Relaxed surfaces of AlHfAgSe4 (P4122)

Miller indices refer to the conventional cell with roughly a = 7.7 Å, c = 10.9 Å. A slab's termination, or an adsorbate's site, needn't be the most stable one. Unless it was free, the lattice is the bulk crystal's, which may come from another functional.

A (100) slab (8 Ag, 8 Al, 8 Hf and 32 Se atoms), relaxed in r2SCAN with the first 22 atoms held:
56
Lattice="7.8266 0 0 0 10.8845 0 0 0 30.6531" pbc="T T F"
Se 3.735 0.045 13.424
Se 0.169 0.177 13.417
Al 0 2.721 13.438
Hf 3.913 2.721 13.367
Se 7.658 5.265 13.417
Se 4.091 5.397 13.424
Ag 1.896 6.803 13.431
Ag 5.931 9.524 13.431
Se 1.909 2.544 15.158
Se 5.917 2.898 15.158
Al 1.888 0 15.327
Al 5.938 5.442 15.327
Se 5.917 7.986 15.495
Se 1.909 8.34 15.495
Ag 5.931 1.361 17.222
Ag 1.896 4.082 17.222
Se 4.091 5.487 17.229
Se 7.658 5.619 17.236
Al 0 8.163 17.215
Se 0.169 10.708 17.236
Se 3.735 10.839 17.229
Hf 3.913 8.163 17.286
Se 2.727 8.272 7.098
Se 6.666 8.31 7.757
Al 2.004 9.75 8.687
Hf 4.49 8.013 8.961
Se 0.547 0.645 9.139
Se 4.373 5.4 9.129
Se 0.125 5.161 9.708
Se 4.047 10.709 9.676
Al 7.571 7.471 9.769
Ag 6.544 10.734 10.808
Ag 2.495 5.501 10.879
Se 1.704 8.395 10.861
Hf 5.85 5.186 11.249
Hf 1.955 0.271 11.361
Se 5.754 7.874 11.376
Se 5.894 2.572 11.59
Se 1.94 2.83 11.618
Se 5.886 8.272 19.035
Se 1.932 8.014 19.063
Se 2.073 2.432 19.277
Hf 5.872 5.713 19.292
Hf 1.977 10.628 19.404
Ag 5.331 0.058 19.775
Se 6.123 2.953 19.792
Ag 1.283 5.292 19.845
Al 0.255 2.029 20.884
Se 7.702 10.604 20.946
Se 3.779 5.267 20.977
Se 7.279 6.088 21.514
Se 3.453 10.842 21.524
Hf 3.336 2.57 21.692
Al 5.823 4.308 21.966
Se 1.161 2.868 22.897
Se 5.1 2.83 23.555

A (100) slab (8 Ag, 8 Al, 8 Hf and 32 Se atoms), relaxed in r2SCAN with the first 26 atoms held:
56
Lattice="7.8266 0 0 0 10.8845 0 0 0 31.0094" pbc="T T F"
Se 5.917 7.986 11.76
Se 1.909 8.34 11.76
Ag 5.931 1.361 13.487
Ag 1.896 4.082 13.487
Se 4.091 5.487 13.494
Se 7.658 5.619 13.501
Al 0 8.163 13.48
Se 0.169 10.708 13.501
Se 3.735 10.839 13.494
Hf 3.913 8.163 13.551
Se 5.924 8.118 15.327
Se 1.902 8.209 15.327
Hf 1.959 0 15.505
Hf 5.867 5.442 15.505
Se 1.902 2.676 15.683
Se 5.924 2.766 15.683
Se 3.735 0.045 17.516
Se 0.169 0.177 17.509
Al 0 2.721 17.53
Hf 3.913 2.721 17.459
Se 7.658 5.265 17.509
Se 4.091 5.397 17.516
Ag 1.896 6.803 17.522
Ag 5.931 9.524 17.522
Se 1.909 2.544 19.249
Se 5.917 2.898 19.249
Se 5.787 7.346 6.912
Se 4.913 2.953 7.345
Hf 5.831 5.226 8.085
Se 0.455 4.57 8.688
Ag 5.493 8.64 9.109
Se 0.191 0.242 9.511
Hf 4.264 2.467 9.757
Se 3.979 10.858 9.782
Al 0.237 2.523 9.978
Se 4.137 5.337 9.988
Ag 1.453 6.342 10.226
Al 1.915 10.875 11.223
Se 2.175 2.547 11.412
Se 6.19 3.001 11.475
Al 5.795 5.507 11.818
Al 2.032 0.065 19.191
Se 1.636 8.443 19.535
Se 5.651 7.989 19.598
Al 5.912 5.432 19.786
Ag 6.374 0.9 20.784
Al 7.59 7.965 21.031
Se 3.689 10.78 21.021
Se 3.848 5.416 21.227
Hf 3.563 7.91 21.253
Se 7.635 5.685 21.499
Ag 2.333 3.197 21.9
Se 7.371 10.013 22.322
Hf 1.996 10.668 22.925
Se 2.914 8.395 23.664
Se 2.04 1.904 24.098

A (110) slab (8 Ag, 8 Al, 8 Hf and 32 Se atoms), relaxed in r2SCAN with the first 26 atoms held:
56
Lattice="10.8845 0 0 0 11.0684 0 0 0 25.8964" pbc="T T F"
Se 5.619 1.47 11.412
Se 2.544 9.599 11.412
Al 8.163 1.335 11.516
Se 8.118 3.986 11.477
Se 0.045 7.082 11.477
Al 0 9.733 11.516
Hf 5.442 4.153 11.563
Hf 2.721 6.916 11.563
Se 10.708 1.231 11.651
Se 2.766 4.238 11.729
Se 5.397 6.83 11.729
Se 8.34 9.838 11.651
Ag 4.082 0 12.862
Ag 9.524 5.534 13.034
Se 8.209 1.296 14.167
Se 5.265 4.303 14.246
Se 2.898 6.765 14.246
Se 10.839 9.772 14.167
Hf 0 1.382 14.334
Hf 8.163 9.687 14.334
Se 2.676 1.548 14.419
Al 2.721 4.199 14.38
Al 5.442 6.869 14.38
Se 5.487 9.52 14.419
Se 0.177 4.065 14.485
Se 7.986 7.004 14.485
Ag 9.524 0 8.352
Se 3.059 1.408 8.457
Se 10.64 4.153 8.471
Se 8.408 6.916 8.471
Se 5.105 9.661 8.457
Se 7.704 1.648 8.623
Se 0.46 9.42 8.623
Se 5.503 4.39 8.991
Hf 8.064 4.39 8.975
Hf 0.1 6.678 8.975
Se 2.661 6.679 8.991
Al 5.345 0.894 9.055
Al 2.818 10.174 9.055
Ag 1.374 2.673 10.031
Ag 6.789 8.395 10.031
Ag 6.817 2.861 15.866
Ag 1.347 8.208 15.866
Al 10.788 4.64 16.842
Al 8.26 6.428 16.842
Se 0.06 1.145 16.905
Hf 2.621 1.144 16.922
Hf 5.542 9.924 16.922
Se 8.103 9.924 16.905
Se 2.262 3.886 17.273
Se 5.902 7.182 17.273
Se 5.197 1.382 17.426
Se 8.501 4.127 17.44
Se 10.547 6.942 17.44
Se 2.966 9.687 17.426
Ag 4.082 5.534 17.544

A (111) slab (12 Ag, 12 Al, 12 Hf and 48 Se atoms), relaxed in r2SCAN with the first 35 atoms held:
84
Lattice="11.0684 0 0 5.5342 12.2107 0 0 0 29.3398" pbc="T T F"
Se 12.617 4.141 11.718
Al 4.199 4.163 11.773
Se 15.372 10.444 11.82
Al 6.869 10.225 11.86
Se 9.52 10.167 11.874
Se 6.765 4.26 11.973
Ag 13.922 8.407 12.433
Se 1.231 0.343 12.893
Se 4.303 6.37 13.046
Al 6.869 6.589 13.007
Se 9.52 6.647 12.992
Al 9.733 0.44 13.093
Se 7.082 0.462 13.148
Ag 11.068 4.688 13.743
Se 7.004 8.904 14.067
Se 4.238 3.002 14.157
Se 9.599 2.66 14.339
Hf 6.916 2.886 14.285
Hf 9.687 8.994 14.281
Se 12.365 8.958 14.45
Ag 2.681 1.047 14.9
Se 6.83 5.347 15.349
Hf 4.153 5.312 15.518
Hf 12.45 11.419 15.515
Se 15.133 11.645 15.46
Se 9.772 11.303 15.643
Se 12.538 5.401 15.733
Ag 5.534 9.617 16.056
Se 7.082 1.633 16.651
Al 9.733 1.655 16.707
Se 3.986 7.659 16.807
Al 12.404 7.717 16.793
Se 9.838 7.935 16.753
Se 1.231 1.752 16.907
Ag 8.387 5.899 17.366
Se 5.901 2.803 7.34
Se 14.644 9.492 7.708
Se 1.582 3.07 8.11
Se 10.133 9.157 8.073
Al 4.045 3.246 8.552
Al 12.411 9.58 8.699
Ag 9.404 11.474 8.993
Se 12.641 11.903 9.141
Ag 4.902 7.98 9.228
Se 6.736 11.582 9.194
Se 9.778 5.483 9.288
Ag 7.142 3.442 9.475
Hf 12.328 5.258 9.529
Se 3.951 5.484 9.5
Hf 15.162 11.41 9.477
Hf 9.689 7.783 10.395
Se 12.381 7.825 10.427
Hf 1.209 1.638 10.481
Se 9.687 1.678 10.557
Se 3.934 1.925 10.639
Se 6.995 7.996 10.696
Ag 11.077 12.135 11.183
Se 9.907 3.938 17.826
Al 12.537 4.077 17.943
Se 4.01 4.168 17.93
Se 12.319 10.083 17.878
Se 7.061 10.41 17.927
Al 9.747 10.13 17.986
Ag 5.52 2.201 18.663
Se 12.542 6.384 19.024
Se 3.985 0.171 19.102
Se 9.744 0.538 19.174
Se 6.816 6.575 19.292
Hf 1.288 0.6 19.371
Hf 4.166 6.491 19.532
Hf 6.735 9.174 20.075
Hf 9.671 3.057 20.21
Se 9.416 8.864 20.202
Ag 10.428 6.396 20.446
Se 4.208 8.921 20.424
Se 12.338 2.927 20.467
Ag 12.85 10.621 20.456
Se 7.169 2.48 20.587
Al 6.847 4.787 21.038
Al 9.628 11.093 21.183
Se 7.124 11.282 21.609
Se 4.597 5.183 21.683
Se 9.1 4.936 21.997
Se 11.472 11.351 22.461

A (001) slab (8 Ag, 8 Al, 8 Hf and 32 Se atoms), relaxed in r2SCAN with the first 26 atoms held:
56
Lattice="7.8266 0 0 0 15.6531 0 0 0 25.8845" pbc="T T F"
Se 1.909 0.169 11.405
Se 1.909 7.995 11.405
Se 1.902 3.735 11.537
Se 1.902 11.562 11.537
Al 0 1.888 11.582
Hf 3.913 1.959 11.582
Se 5.924 3.735 11.627
Al 0 9.715 11.582
Hf 3.913 9.786 11.582
Se 5.924 11.562 11.627
Se 5.917 0.169 11.759
Se 5.917 7.995 11.759
Ag 1.896 5.931 12.942
Ag 1.896 13.757 12.942
Se 7.658 1.909 14.126
Se 7.658 9.736 14.126
Al 5.938 0 14.303
Se 4.091 1.902 14.258
Hf 5.867 3.913 14.303
Se 4.091 5.924 14.348
Al 5.938 7.827 14.303
Se 4.091 9.729 14.258
Hf 5.867 11.74 14.303
Se 4.091 13.751 14.348
Se 7.658 5.917 14.48
Se 7.658 13.744 14.48
Se 3.338 6.034 8.429
Se 3.304 13.938 8.424
Se 7.764 13.449 8.465
Ag 6.027 11.454 8.595
Se 7.712 5.526 8.662
Se 0.158 1.762 8.875
Se 0.231 9.585 8.905
Se 3.885 10.061 8.852
Se 3.939 2.226 8.987
Hf 1.957 3.834 9.015
Hf 1.929 11.734 9.02
Al 1.402 7.259 9.136
Al 1.418 15.307 9.095
Ag 5.44 5.959 10.028
Ag 5.449 13.889 9.992
Ag 1.877 10.127 15.804
Ag 1.847 2.287 15.938
Ag 5.623 1.387 16.723
Al 0.449 6.376 16.782
Se 5.566 11.529 16.842
Al 0.515 14.049 16.84
Hf 3.918 5.934 16.868
Hf 3.951 13.513 16.902
Se 5.638 3.937 16.972
Se 6.076 7.588 17.012
Se 2.291 15.609 17.201
Se 2.226 7.897 17.251
Se 1.779 4.456 17.44
Se 1.792 12.135 17.512
Se 6.168 14.866 17.782
